Relaxed structures: F-43m CdS(110) on P-4m2 AlGaAs2(100) [zincblende (110)]

1 cell of CdS(110) on 1 of AlGaAs2(100), with [1-10] along [010]; the film is strained by −3.2% and −3.6% in the plane and +3.8% along its normal. The learned potential PET-MAD placed the film on the substrate, for up to three pairs of terminations. DFT then relaxed up to 6 Å on each side of the interface, with the rest of the substrate held and the rest of the film rigid, and the same atoms of each slab alone.

The interface (6 Al, 12 As, 11 Cd, 6 Ga and 11 S atoms), relaxed in r2SCAN+rVV10:
46
Lattice="3.9959 0 0 0 5.6719 0 0 0 60.48" pbc="T T F"
As 1.995 4.082 7.301
Ga 3.993 5.254 7.993
Al 1.998 2.846 9.433
As 3.994 1.431 9.551
As 2.001 4.216 11.505
Ga 0.004 5.653 11.549
As 0 1.421 13.527
Al 1.998 2.836 13.527
Ga 0 0 15.525
As 1.998 4.251 15.525
As 0 1.421 17.523
Al 1.998 2.836 17.523
Ga 0 0 19.521
As 1.998 4.251 19.521
As 0 1.421 21.519
Al 1.998 2.836 21.519
Ga 0 0 23.517
As 1.998 4.251 23.517
As 3.993 1.427 25.498
Al 1.995 2.844 25.528
Ga 3.993 0.004 27.479
As 1.995 4.259 27.545
As 3.991 1.418 29.457
Al 1.993 2.783 29.509
S 1.992 3.894 31.52
Cd 3.99 5.491 31.457
S 3.984 0.996 33.701
Cd 1.986 2.508 33.659
S 1.983 3.832 35.809
Cd 3.98 5.35 35.834
S 3.978 1.01 37.965
Cd 1.981 2.53 37.966
S 1.98 3.845 40.116
Cd 3.979 5.366 40.117
S 3.978 1.01 42.267
Cd 1.981 2.53 42.268
S 1.98 3.845 44.418
Cd 3.979 5.366 44.419
S 3.978 1.01 46.569
Cd 1.981 2.53 46.571
Cd 3.979 5.321 48.664
S 1.981 3.8 48.751
S 3.979 1.015 50.785
Cd 1.981 2.533 50.984
Cd 3.98 4.936 52.509
S 1.982 3.708 53.193

The strained slab of F-43m CdS(110) alone (11 Cd and 11 S atoms), relaxed in r2SCAN+rVV10:
22
Lattice="3.9959 0 0 0 5.6719 0 0 0 35.84" pbc="T T F"
S 1.977 3.713 6.995
Cd 3.974 4.942 7.678
Cd 1.976 2.539 9.203
S 3.974 1.022 9.403
S 1.976 3.809 11.433
Cd 3.974 5.33 11.521
S 3.973 1.021 13.616
Cd 1.976 2.542 13.618
S 1.975 3.857 15.767
Cd 3.974 5.378 15.769
S 3.973 1.021 17.919
Cd 1.976 2.542 17.92
S 1.975 3.857 20.07
Cd 3.974 5.378 20.071
S 3.973 1.021 22.221
Cd 1.976 2.542 22.222
Cd 3.974 5.332 24.316
S 1.976 3.811 24.402
S 3.974 1.026 26.436
Cd 1.976 2.544 26.636
Cd 3.974 4.947 28.161
S 1.977 3.719 28.845

The interface (6 Al, 12 As, 11 Cd, 6 Ga and 11 S atoms), relaxed in r2SCAN+rVV10:
46
Lattice="3.9959 0 0 0 5.6719 0 0 0 60.48" pbc="T T F"
As 3.987 1.241 7.295
Al 1.989 2.427 7.952
Ga 0 0.022 9.442
As 1.997 4.26 9.534
As 3.993 1.405 11.509
Al 1.996 2.828 11.534
Ga 0 0 13.519
As 1.998 4.251 13.519
As 0 1.421 15.517
Al 1.998 2.836 15.517
Ga 0 0 17.515
As 1.998 4.251 17.515
As 0 1.421 19.513
Al 1.998 2.836 19.513
Ga 0 0 21.511
As 1.998 4.251 21.511
As 0 1.421 23.509
Al 1.998 2.836 23.509
Ga 3.995 0.004 25.517
As 1.997 4.256 25.496
As 3.993 1.429 27.526
Al 1.995 2.842 27.489
As 1.994 4.234 29.475
Ga 3.991 5.6 29.466
S 3.99 1.066 31.515
Cd 1.992 2.641 31.493
S 1.984 3.845 33.713
Cd 3.982 5.358 33.652
S 3.977 1 35.811
Cd 1.979 2.517 35.841
S 1.976 3.851 37.969
Cd 3.975 5.372 37.97
S 3.974 1.015 40.12
Cd 1.977 2.536 40.122
S 1.976 3.851 42.271
Cd 3.975 5.372 42.273
S 3.974 1.015 44.423
Cd 1.977 2.536 44.424
S 1.976 3.851 46.574
Cd 3.975 5.372 46.575
Cd 1.977 2.49 48.669
S 3.975 0.969 48.755
S 1.977 3.856 50.789
Cd 3.975 5.374 50.989
Cd 1.978 2.105 52.514
S 3.976 0.878 53.198
